Relaxed surfaces of Al3BN4 (Cm)

Miller indices refer to the conventional cell with roughly a = 10.9 Å, b = 3.0 Å, c = 5.2 Å, beta = 117.6°. A slab's termination, or an adsorbate's site, needn't be the most stable one. Unless it was free, the lattice is the bulk crystal's, which may come from another functional.

A (010) slab (21 Al, 7 B and 28 N atoms), relaxed in r2SCAN+rVV10 with the first 24 atoms held:
56
Lattice="5.1652 0 0 0.1425 9.5897 0 0 0 22.8854" pbc="T T F"
N 1.743 0.471 9.948
Al 1.789 2.29 9.948
N 5.078 2.746 9.948
Al 5.204 4.635 9.948
N 1.751 5.432 9.948
B 1.737 7.028 9.948
N 0.259 7.668 9.948
Al 5.306 9.586 9.948
N 4.262 0.637 11.443
B 4.248 2.233 11.443
N 2.77 2.873 11.443
Al 2.652 4.791 11.443
N 4.396 5.266 11.443
Al 4.442 7.085 11.443
N 2.567 7.541 11.443
Al 2.692 9.43 11.443
N 1.743 0.471 12.937
Al 1.789 2.29 12.937
N 5.078 2.746 12.937
Al 5.204 4.635 12.937
N 1.751 5.432 12.937
B 1.737 7.028 12.937
N 0.259 7.668 12.937
Al 5.306 9.586 12.937
N 1.82 0.484 6.787
N 1.738 5.548 7.007
Al 0.322 9.423 7.024
Al 1.68 2.2 7.134
Al 0.16 4.676 7.098
N 0.306 7.638 7.06
N 5.188 2.891 7.259
B 1.545 6.935 7.392
N 4.315 0.631 8.373
N 2.815 2.866 8.428
Al 2.651 4.774 8.413
Al 4.385 7.114 8.449
Al 2.71 9.472 8.364
B 4.334 2.296 8.452
N 4.36 5.307 8.461
N 2.515 7.556 8.523
B 4.334 2.296 14.433
N 4.36 5.307 14.424
Al 4.385 7.114 14.437
N 2.515 7.556 14.362
N 4.315 0.631 14.513
N 2.815 2.866 14.457
Al 2.651 4.774 14.472
Al 2.71 9.472 14.522
B 1.545 6.935 15.493
N 5.188 2.891 15.627
Al 1.68 2.2 15.751
Al 0.16 4.676 15.788
N 0.306 7.638 15.825
N 1.738 5.548 15.879
Al 0.322 9.423 15.861
N 1.82 0.484 16.099

A (010) slab (33 Al, 11 B and 44 N atoms), relaxed in r2SCAN+rVV10 with the first 40 atoms held:
88
Lattice="5.1652 0 0 0.1425 9.5897 0 0 0 28.8623" pbc="T T F"
N 4.262 0.637 11.443
B 4.248 2.233 11.443
N 2.77 2.873 11.443
Al 2.652 4.791 11.443
N 4.396 5.266 11.443
Al 4.442 7.085 11.443
N 2.567 7.541 11.443
Al 2.692 9.43 11.443
N 1.743 0.471 12.937
Al 1.789 2.29 12.937
N 5.078 2.746 12.937
Al 5.204 4.635 12.937
N 1.751 5.432 12.937
B 1.737 7.028 12.937
N 0.259 7.668 12.937
Al 5.306 9.586 12.937
N 4.262 0.637 14.431
B 4.248 2.233 14.431
N 2.77 2.873 14.431
Al 2.652 4.791 14.431
N 4.396 5.266 14.431
Al 4.442 7.085 14.431
N 2.567 7.541 14.431
Al 2.692 9.43 14.431
N 1.743 0.471 15.925
Al 1.789 2.29 15.925
N 5.078 2.746 15.925
Al 5.204 4.635 15.925
N 1.751 5.432 15.925
B 1.737 7.028 15.925
N 0.259 7.668 15.925
Al 5.306 9.586 15.925
N 4.262 0.637 17.42
B 4.248 2.233 17.42
N 2.77 2.873 17.42
Al 2.652 4.791 17.42
N 4.396 5.266 17.42
Al 4.442 7.085 17.42
N 2.567 7.541 17.42
Al 2.692 9.43 17.42
N 1.839 0.489 6.759
N 1.752 5.551 7.014
Al 0.344 9.422 7.014
Al 1.694 2.198 7.147
Al 0.174 4.683 7.117
N 0.32 7.64 7.082
N 0.045 2.899 7.302
B 1.562 6.937 7.413
Al 2.736 9.464 8.33
N 4.333 0.637 8.354
N 2.828 2.869 8.435
Al 2.659 4.778 8.423
B 4.333 2.287 8.453
N 4.369 5.308 8.477
Al 4.393 7.114 8.465
N 2.528 7.558 8.532
Al 0.016 0.006 9.932
N 1.783 0.469 9.891
Al 1.801 2.292 9.965
N 5.077 2.731 10.036
Al 5.205 4.628 9.962
N 1.751 5.423 9.953
B 1.734 7.046 10.014
N 0.246 7.677 9.979
N 5.077 2.731 18.826
B 1.734 7.046 18.849
Al 0.016 0.006 18.931
Al 1.801 2.292 18.897
Al 5.205 4.628 18.9
N 1.751 5.423 18.909
N 0.246 7.677 18.883
N 1.783 0.469 18.972
N 2.528 7.558 20.331
B 4.333 2.287 20.41
N 2.828 2.869 20.427
Al 2.659 4.778 20.44
N 4.369 5.308 20.386
Al 4.393 7.114 20.398
N 4.333 0.637 20.508
Al 2.736 9.464 20.532
B 1.562 6.937 21.449
N 0.045 2.899 21.561
Al 1.694 2.198 21.716
Al 0.174 4.683 21.745
N 1.752 5.551 21.848
N 0.32 7.64 21.781
Al 0.344 9.422 21.848
N 1.839 0.489 22.104

A (31-3) slab (21 Al, 7 B and 28 N atoms), relaxed in r2SCAN+rVV10 with the first 24 atoms held:
56
Lattice="7.028 0 0 0.5362 7.0598 0 0 0 23.1065" pbc="T T F"
N 5.717 1.528 9.943
Al 6.961 0.104 10.028
B 6.617 3.069 9.977
N 5.523 4.231 10.009
N 1.605 0.801 10.066
Al 3.81 3.509 10.053
Al 3.366 6.515 10.082
N 2.459 4.87 10.18
N 0.595 3.281 11.435
Al 1.839 1.857 11.519
B 1.495 4.822 11.468
Al 5.716 5.262 11.544
N 7.429 5.984 11.501
Al 4.735 1.208 11.574
N 3.511 2.554 11.558
N 4.365 6.623 11.671
N 2.501 5.034 12.927
N 1.771 0.677 12.992
Al 3.745 3.609 13.011
N 5.417 4.306 13.049
B 3.401 6.575 12.96
Al 0.594 7.015 13.036
Al 6.642 2.961 13.066
N 5.735 1.316 13.163
N 5.491 4.36 6.878
Al 6.975 0.121 7.148
N 1.691 0.604 7.075
Al 3.818 3.815 7.102
N 5.601 1.283 7.158
Al 6.355 2.896 7.332
N 2.684 5.17 7.291
B 3.101 6.572 7.448
B 4.602 1.236 8.309
N 3.606 2.48 8.399
Al 5.592 5.39 8.412
N 4.336 6.858 8.42
Al 1.886 1.76 8.512
N 7.25 6.087 8.545
Al 1.462 4.752 8.618
N 0.561 3.11 8.674
B 4.747 1.242 14.434
N 4.46 6.819 14.422
N 3.651 2.397 14.456
Al 1.968 1.684 14.621
N 0.612 3.032 14.642
Al 1.562 4.685 14.646
Al 5.677 5.348 14.585
N 7.362 6.08 14.638
B 6.397 2.913 15.559
N 5.678 1.567 15.728
Al 6.994 0.326 15.903
Al 4.031 3.422 15.942
Al 3.309 6.445 15.872
N 5.701 4.085 15.958
N 2.813 4.741 15.995
N 1.676 0.746 16.18

A (11-1) slab (12 Al, 4 B and 16 N atoms), relaxed in r2SCAN+rVV10 with the first 16 atoms held:
32
Lattice="5.6152 0 0 -2.5099 5.0958 0 0 0 22.6224" pbc="T T F"
N 0.669 4.999 9.547
Al 0.793 1.271 9.61
Al 2.226 3.923 9.595
N -0.898 2.182 9.683
B 3.51 1.419 10.428
N 2.141 2.24 10.447
Al -0.559 3.847 10.489
N -2.092 4.827 10.48
N 3.974 1.171 12.133
Al 5.531 0.095 12.182
Al 1.588 2.539 12.196
N -0.103 3.45 12.27
B -1.31 2.687 13.015
N 2.936 3.508 13.033
Al 2.746 0.019 13.076
N 1.213 1 13.066
Al 5.447 0.092 7.143
N 3.874 0.918 7.098
Al 1.413 2.672 7.16
N -0.013 3.725 7.234
N 1.326 0.947 7.749
B 2.758 0.07 7.761
N 2.789 3.56 7.834
Al 4.299 2.556 7.868
N -0.793 2.44 14.662
Al 0.79 1.339 14.875
Al 2.374 3.76 14.903
N 0.713 4.698 14.873
B -0.648 3.955 15.169
Al 3.484 1.359 15.474
N -1.792 4.692 15.496
N 2.031 2.247 15.793

A (311) slab (18 Al, 6 B and 24 N atoms), relaxed in r2SCAN+rVV10 with the first 18 atoms held:
48
Lattice="5.9674 0 0 0.0712 7.0276 0 0 0 24.3849" pbc="T T F"
Al 0.033 3.148 10.365
Al 3.044 3.243 10.49
N 4.396 0.014 10.706
N 1.65 0 10.893
B 3 6.051 10.93
Al 0.123 6.044 11.014
N 4.554 2.929 11.433
N 1.515 3.065 11.533
Al 4.504 1.257 12.13
Al 1.547 1.352 12.255
N 2.97 5.151 12.471
B 1.503 4.159 12.695
N 0.224 5.137 12.657
Al 4.593 4.153 12.778
N 3.057 1.038 13.198
N 0.019 1.174 13.298
Al 3.079 6.394 13.895
Al 0.122 6.489 14.02
N 1.533 3.593 7.426
N 4.821 3.642 7.453
Al 5.825 0.571 7.647
Al 3.186 2.871 7.651
B 0.205 3.122 7.821
N 1.467 6.789 7.767
N 4.377 6.908 8.139
Al 1.564 5.137 8.479
Al 4.572 5.14 8.602
N 0.208 1.986 8.876
Al 1.694 0.853 9.197
N 3.227 1.851 9.219
B 4.123 0.664 9.333
N 0.101 4.838 9.642
N 3.031 4.974 9.738
B 0.088 2.519 14.005
N 1.394 3.261 14.115
N 4.793 3.175 14.298
Al 3.075 2.374 14.701
N 4.571 6.239 15.012
N 1.597 6.085 15.09
Al 4.633 4.565 15.755
Al 1.482 4.27 15.885
B 4.499 0.302 16.036
Al 1.493 0.414 16.315
N 3.256 1.067 16.308
N 3.161 3.66 16.281
N 5.695 0.898 16.616
N 5.921 3.896 16.813
Al 4.682 2.488 16.931

A (51-1) slab (36 Al, 12 B and 48 N atoms), relaxed in r2SCAN+rVV10 with the first 36 atoms held:
96
Lattice="5.9674 0 0 0.1043 14.1599 0 0 0 24.4312" pbc="T T F"
B 1.432 5.933 10.464
Al 4.522 6.016 10.464
B 1.484 13.013 10.464
Al 4.574 13.096 10.464
N 1.35 0.458 11.244
N 4.572 0.644 11.244
N 1.403 7.538 11.244
N 4.624 7.724 11.244
Al 2.973 3.803 11.544
Al 3.025 10.883 11.544
Al 5.93 3.686 11.648
N 1.444 4.857 11.643
Al 5.982 10.766 11.648
N 1.496 11.937 11.643
N 4.482 4.767 11.786
N 4.535 11.847 11.786
Al 2.974 0.839 12.216
B 5.851 0.756 12.216
B 5.903 7.836 12.216
Al 3.026 7.919 12.216
N 5.821 2.361 12.996
N 3.075 2.547 12.996
N 5.873 9.441 12.996
N 3.127 9.627 12.996
Al 1.476 5.706 13.296
Al 1.528 12.786 13.296
Al 4.433 5.589 13.4
N 5.915 6.76 13.395
Al 4.485 12.669 13.4
N 5.967 13.84 13.395
N 2.986 6.671 13.538
N 3.038 13.751 13.538
Al 1.477 2.743 13.968
B 4.354 2.659 13.967
B 4.406 9.739 13.967
Al 1.529 9.823 13.968
N 5.135 10.559 7.231
B 4.812 9.335 7.398
N 1.707 4.111 7.844
N 2.121 11.745 7.781
Al 2.854 2.585 7.944
N 4.183 4.164 7.965
N 4.56 8.06 8.014
N 4.167 0.82 8.145
N 1.492 1.008 8.103
Al 2.975 7.112 8.145
N 1.547 8.109 8.072
Al 2.765 13.702 8.126
Al 5.861 0.174 8.175
Al 0.156 7.059 8.21
B 2.908 4.716 8.401
Al 0.398 11.258 8.387
Al 5.963 4.13 8.596
B 2.752 11.458 9
N 0.177 12.921 9.416
N 0.156 5.817 9.531
N 2.851 5.849 9.514
Al 1.53 8.885 9.785
Al 4.563 9.07 9.838
N 3.01 10.124 9.815
N 2.896 12.804 9.764
Al 1.379 1.723 9.908
Al 4.434 1.803 9.853
N 0.124 10.035 9.909
N 2.893 2.694 10.014
N 5.915 2.849 9.965
N 4.563 4.064 14.59
N 4.535 11.226 14.633
N 1.536 4.474 14.77
N 1.538 11.545 14.763
Al 5.863 0.612 15.036
N 4.323 1.583 15.137
Al 5.79 7.621 15.136
N 4.306 8.711 15.109
Al 2.893 0.438 15.179
Al 2.883 7.518 15.2
N 1.384 8.571 15.367
N 1.439 1.604 15.462
Al 5.926 4.784 15.671
Al 5.887 11.763 15.8
B 2.5 11.734 15.933
B 2.354 4.878 15.961
Al 4.309 2.992 16.253
N 2.602 6.176 16.41
N 5.4 6.338 16.369
Al 4.257 10.049 16.363
N 2.66 13.219 16.394
N 6.012 13.521 16.432
B 1.36 13.485 16.631
Al 1.286 9.685 16.807
Al 1.337 2.824 16.856
N 2.722 10.719 16.919
N 2.864 3.832 16.99
N 5.741 3.601 17.15
N 5.767 10.518 17.141
Al 4.067 5.5 17.211

A (71-1) slab (24 Al, 8 B and 32 N atoms), relaxed in r2SCAN+rVV10 with the first 27 atoms held:
64
Lattice="5.9674 0 0 -1.4444 9.1524 0 0 0 23.8806" pbc="T T F"
Al 4.469 2.201 9.799
Al 1.459 2.106 9.924
N 0.012 3.193 9.852
N 1.403 8.012 10.145
N 4.624 8.195 10.109
N 1.444 5.457 11.049
B -0.064 8.491 11.041
Al 3.026 8.573 11.025
Al 2.973 4.404 11.155
N 4.482 5.397 11.208
Al -0.038 4.309 11.279
N 1.35 1.063 11.5
N 4.572 1.246 11.464
B -0.117 1.541 12.397
Al 2.974 1.623 12.381
N -0.053 7.66 12.405
Al 1.476 6.607 12.51
Al 4.433 6.512 12.634
N 2.986 7.6 12.563
N 3.075 3.449 12.819
N -0.146 3.266 12.855
Al 1.477 3.827 13.736
N -0.105 0.711 13.76
B 4.354 3.745 13.752
N 2.934 0.651 13.918
Al -0.02 8.811 13.865
Al 2.936 8.716 13.989
Al 2.146 2.229 7.001
N 1.496 7.805 6.983
N 4.917 3.25 7.188
N 4.417 7.617 7.248
B 4.263 2.073 7.26
Al 2.876 6.769 7.307
Al 0.04 6.899 7.286
N 1.84 3.984 7.501
Al 0.142 4.082 8.21
N 1.495 1.036 8.361
N 4.434 0.972 8.383
Al 1.487 9.002 8.386
Al 4.531 9.092 8.367
B 2.619 4.319 8.623
N 0.159 5.894 8.83
N 2.813 5.811 8.935
Al 4.518 6.391 9.633
N 2.938 3.275 9.732
B 1.402 6.299 9.731
N 4.516 5.369 14.186
N 1.533 5.669 14.224
N 4.277 2.952 15.084
Al -0.009 6.083 15.184
Al -0.261 1.819 15.285
B 2.507 6.038 15.318
Al 2.896 1.764 15.403
N 1.335 2.75 15.493
N 2.771 7.519 15.546
N 0.118 7.966 15.664
Al 4.258 4.509 16.031
B 1.603 8.337 16.085
Al 4.35 8.204 16.402
N 2.702 5.215 16.495
N 3.471 0.442 16.625
N 4.992 0.641 16.622
Al 1.255 4.198 16.623
N -0.216 5.143 16.753

A (100) slab (18 Al, 6 B and 24 N atoms), relaxed in r2SCAN+rVV10 with the first 20 atoms held:
48
Lattice="5.9674 0 0 2.9742 5.1734 0 0 0 28.3046" pbc="T T F"
Al 3.079 0.055 11.755
Al 1.582 2.642 11.755
Al 0.122 0.071 11.91
Al 4.593 2.657 11.91
N 1.632 0.944 12.385
N 6.102 3.531 12.385
N 4.561 0.912 12.552
N 3.064 3.499 12.552
B 4.549 0.905 14.148
B 3.052 3.492 14.148
Al 1.671 0.967 14.204
Al 6.142 3.554 14.204
N 0.048 0.028 14.661
N 4.519 2.615 14.661
N 3.269 0.165 14.787
N 1.773 2.752 14.787
Al 0.157 0.091 16.55
Al 4.628 2.677 16.55
Al 3.167 0.106 16.705
Al 1.671 2.693 16.705
Al 8.874 5.16 7.191
Al 2.972 0.091 7.48
N 4.476 0.965 7.452
N 2.857 3.459 7.508
N 1.394 0.863 7.78
Al 7.294 2.65 7.843
N 5.789 3.557 7.918
Al 4.619 1.055 9.279
Al 3.13 3.507 9.317
B 5.596 3.732 9.31
B 1.519 0.876 9.495
N 2.889 0.014 9.863
N 1.721 2.373 9.884
N 0.169 0.137 10.005
N 4.685 2.776 10.041
N 3.173 3.567 17.204
N 1.653 0.947 17.285
N 4.691 0.979 17.319
N 6.09 3.527 17.268
B 6.099 3.126 18.71
B 1.866 1.293 18.756
Al 2.991 3.498 19.043
N 7.35 2.584 19.206
Al 4.718 1.02 19.282
N 2.934 0.624 19.543
N 4.856 2.961 19.536
N 3.044 5.092 19.928
Al 4.747 4.678 20.273

A (201) slab (24 Al, 8 B and 32 N atoms), relaxed in r2SCAN+rVV10 with the first 24 atoms held:
64
Lattice="5.9769 0 0 1.4942 9.051 0 0 0 24.8653" pbc="T T F"
N 2.988 7.233 10.571
N 5.977 7.233 10.571
Al 1.494 4.092 11.02
Al 4.483 4.092 11.02
N 2.988 2.988 11.086
N 5.977 2.988 11.086
Al 1.494 0.015 11.177
Al 4.483 0.015 11.177
N 2.988 0.538 12.192
N 5.977 0.538 12.192
Al 2.988 6.339 12.24
Al 5.977 6.339 12.24
N 1.494 5.32 12.347
N 4.483 5.32 12.347
B 2.988 2.131 12.433
B 5.977 2.131 12.433
N 1.494 2.563 13.308
N 4.483 2.563 13.308
N 2.988 7.369 13.822
N 5.977 7.369 13.822
Al 1.494 8.473 13.756
Al 4.483 8.473 13.756
Al 1.494 4.395 13.914
Al 4.483 4.395 13.914
B 1.629 2.948 7.802
N 2.951 3.038 7.963
N 6.286 3.054 7.973
N 1.712 7.422 8.335
N 4.702 7.392 8.347
Al 3.177 4.857 8.354
Al 6.119 4.88 8.359
Al 3.212 8.279 8.682
Al 6.193 8.288 8.667
N 1.658 5.214 9.45
N 1.583 0.857 9.498
N 4.57 0.873 9.483
Al 3.077 1.937 9.509
Al 6.052 1.944 9.497
N 4.644 5.174 9.471
B 1.842 6.693 9.646
B 4.819 6.685 9.667
N 2.954 4.932 14.88
N 6.007 4.968 14.875
Al 1.487 1.65 14.979
B 6.324 6.418 14.966
N 2.999 0.621 15.148
N 5.927 0.653 15.125
Al 4.45 1.749 15.051
B 2.887 6.497 15.196
N 1.464 6.879 15.828
N 3.968 6.969 16.116
N 4.422 2.96 16.365
N 1.492 2.827 16.593
Al 5.889 3.935 16.63
Al 3.027 4.081 16.621
Al 4.438 8.651 16.749
Al 7.327 8.652 16.681
B 1.435 1.678 17.345
N 1.389 0.382 17.596
Al 1.241 6.258 17.665
Al 4.613 6.271 17.725
N 5.915 7.969 17.693
N 2.921 5.518 17.886
N 5.925 5.092 17.963

A (710) slab (27 Al, 9 B and 36 N atoms), relaxed in r2SCAN+rVV10 with the first 24 atoms held:
72
Lattice="5.1652 0 0 -2.5114 11.5063 0 0 0 24.7625" pbc="T T F"
Al 0.141 3.995 10.736
N -0.761 5.62 10.696
N 0.056 10.574 10.745
B -0.775 9.002 10.902
Al 2.692 2.571 11.217
N 1.885 4.192 11.168
N 2.913 9.268 11.483
Al 1.931 7.667 11.576
N 4.404 2.903 11.941
Al 0.141 1.278 11.981
N 0.056 7.857 11.991
B -0.775 6.285 12.147
N 1.885 1.476 12.413
Al 0.181 11.361 12.462
N 2.913 6.552 12.728
Al 1.931 4.95 12.821
N 4.404 0.187 13.187
N 0.056 5.141 13.236
Al 2.795 10.068 13.227
B -0.775 3.569 13.392
Al 0.181 8.644 13.708
N -0.626 10.266 13.658
N 2.913 3.835 13.974
Al 1.931 2.234 14.066
Al 2.448 0.797 7.11
N 1.468 2.229 7.202
N -0.773 10.609 7.187
N 4.201 0.723 7.327
Al 2.644 10.776 7.385
N 3.08 6.43 7.591
B 1.904 5.608 7.732
N 0.527 5.959 7.746
Al -0.946 4.864 7.787
B 1.353 3.217 8.144
N 2.412 4.296 8.316
Al 0.075 9.504 8.278
N 1.884 9.514 8.507
Al 2.77 7.855 8.668
Al 4.529 1.628 8.871
N 0.021 3.385 8.929
Al 0.141 6.73 9.403
N -0.758 8.392 9.477
N 2.852 1.391 9.828
Al 2.688 5.3 9.966
N 1.858 6.93 9.98
B 1.929 0.342 10.121
N 0.411 0.47 10.197
Al 2.002 10.383 10.211
N 1.894 8.973 14.403
B 4.753 0.859 14.464
N 0.024 2.353 14.537
Al 2.779 7.334 14.487
Al 0.092 5.953 14.849
N -0.647 7.625 15.023
Al -0.676 11.08 15.347
N 1.823 6.127 15.495
N 2.643 11.279 15.53
N 2.551 1.249 15.597
Al 2.854 4.647 15.675
B 1.911 9.766 15.723
N -0.604 4.898 16.262
Al 0.046 3.111 16.407
N 0.533 10.108 16.421
Al 3.921 0.35 16.741
Al -0.499 8.491 16.69
N 2.815 8.928 16.925
N 1.724 3.871 17.019
Al 0.916 5.64 17.111
Al 2.601 2.336 17.236
B 1.848 8.155 17.468
N 4.333 1.938 17.567
N 0.747 7.43 17.769

A (10-1) slab (12 Al, 4 B and 16 N atoms), relaxed in r2SCAN+rVV10 with the first 16 atoms held:
32
Lattice="2.9885 0 0 0 9.5908 0 0 0 22.762" pbc="T T F"
B 1.494 7.371 9.542
N 1.494 4.337 9.645
N 1.494 8.967 9.58
Al 1.494 2.518 9.664
N 0 6.846 10.365
Al 0 0.004 10.491
Al 0 4.955 10.462
N 0 1.92 10.637
B 0 2.538 12.125
N 0 4.133 12.162
Al 0 7.275 12.247
N 0 9.094 12.228
N 1.494 2.012 12.947
Al 1.494 0.122 13.044
Al 1.494 4.761 13.073
N 1.494 6.677 13.22
N 0 9.159 6.887
N 0 4.129 7.095
B 0 2.783 7.394
Al 0 7.499 7.376
Al 1.494 0.192 7.645
N 1.494 2.081 7.786
Al 1.494 4.83 7.859
N 1.494 6.716 8.054
B 1.494 7.315 14.716
N 1.494 8.84 14.705
Al 1.494 2.343 14.917
N 1.494 4.266 14.955
Al 0 5.142 15.503
N 0 6.928 15.468
Al 0 9.419 15.527
N 0 1.607 15.622

A (31-2) slab (18 Al, 6 B and 24 N atoms), relaxed in r2SCAN+rVV10 with the first 18 atoms held:
48
Lattice="5.6804 0 0 1.6949 6.8205 0 0 0 25.3033" pbc="T T F"
N 0.426 1.548 10.702
N 6.386 5.716 10.781
B 3.477 0.124 11.23
Al 4.104 4.318 11.422
N 3.831 6.15 11.575
N 2.54 3.314 11.912
Al 1.196 4.582 12.264
Al 5.558 1.926 12.387
N 5.32 3.707 12.612
N 3.905 1.055 12.691
B 2.691 2.283 13.14
Al 3.318 6.477 13.332
N 1.35 1.489 13.486
N 1.754 5.474 13.823
Al 6.09 6.742 14.174
Al 4.772 4.085 14.297
N 4.534 5.867 14.523
N 3.119 3.214 14.602
Al 5.587 0.056 7.723
N 5.746 1.852 7.849
N 2.668 2.273 7.792
B 1.283 2.605 8.05
N 5.831 5.937 8.168
Al 2.848 0.414 8.393
Al 3.106 4.208 8.478
N 3.017 6.129 8.555
N 1.362 3.789 9.088
B 5.927 4.871 9.314
Al 4.834 2.166 9.452
N 4.555 4.004 9.646
N 3.323 1.13 10.111
Al 1.988 2.428 10.35
Al 2.392 6.565 10.356
B 1.856 4.214 14.729
Al 0.942 1.802 15.294
N 6.307 3.644 15.425
N 5.037 0.844 15.732
Al 3.754 2.17 16.031
Al 4.136 6.339 16.312
N 2.221 1.32 16.532
B 6.832 6.456 16.742
N 2.467 5.86 16.933
N 5.63 5.847 17.261
Al 5.752 4.008 17.42
N 4.022 3.201 17.601
Al 2.733 4.491 17.995
Al 2.424 2.102 18.129
N 1.384 3.464 18.59

A (510) slab (21 Al, 7 B and 28 N atoms), relaxed in r2SCAN+rVV10 with the first 21 atoms held:
56
Lattice="5.1652 0 0 -2.5114 8.8775 0 0 0 24.8435" pbc="T T F"
N -0.761 4.266 10.459
Al 0.141 2.662 10.726
N -2.252 7.989 10.726
Al 1.931 6.416 11.043
N 1.885 2.919 11.126
Al 2.692 1.321 11.403
N 0.056 6.663 11.427
B -0.775 5.128 11.802
N 4.404 1.751 12.073
Al 0.141 0.147 12.341
N 2.913 5.474 12.34
N 1.885 0.404 12.74
Al 1.931 3.901 12.657
N 0.056 4.148 13.041
Al 0.181 7.683 13.017
B 4.391 2.613 13.417
N 1.893 8.114 13.687
N 2.913 2.959 13.954
Al 2.795 6.51 13.955
Al 1.931 1.386 14.271
N -0.626 6.766 14.354
N 1.503 0.631 7.514
N 0.908 3.648 7.485
Al -0.083 7.915 7.491
B 2.191 3.253 7.565
Al -0.057 2.098 7.686
N 1.679 7.961 7.772
N -0.801 6.308 7.891
N 3.408 2.996 8.046
Al 2.619 6.48 8.125
Al 0.129 4.974 8.764
B 1.464 0.747 8.909
N 0.216 1.433 9.369
N 1.843 5.44 9.419
Al 1.811 8.798 9.375
Al 2.778 3.868 9.788
N 2.467 0.055 9.938
B -0.753 7.762 10.669
N 0.022 1.798 14.513
Al 0.131 5.086 14.721
B 4.561 0.35 14.937
N 1.897 5.487 15.313
N 3.076 0.498 15.45
Al 2.762 3.844 15.652
Al -0.481 7.898 15.784
N -2.128 8.61 15.883
N -0.665 4.217 16.223
Al 0.126 2.411 16.539
B 1.809 6.216 16.651
N 1.84 2.827 16.814
N 0.563 6.945 17.047
Al 2.854 1.428 17.094
Al -0.74 5.675 17.355
Al 2.201 8.302 17.465
N 2.858 6.468 17.602
N 4.428 1.228 17.865
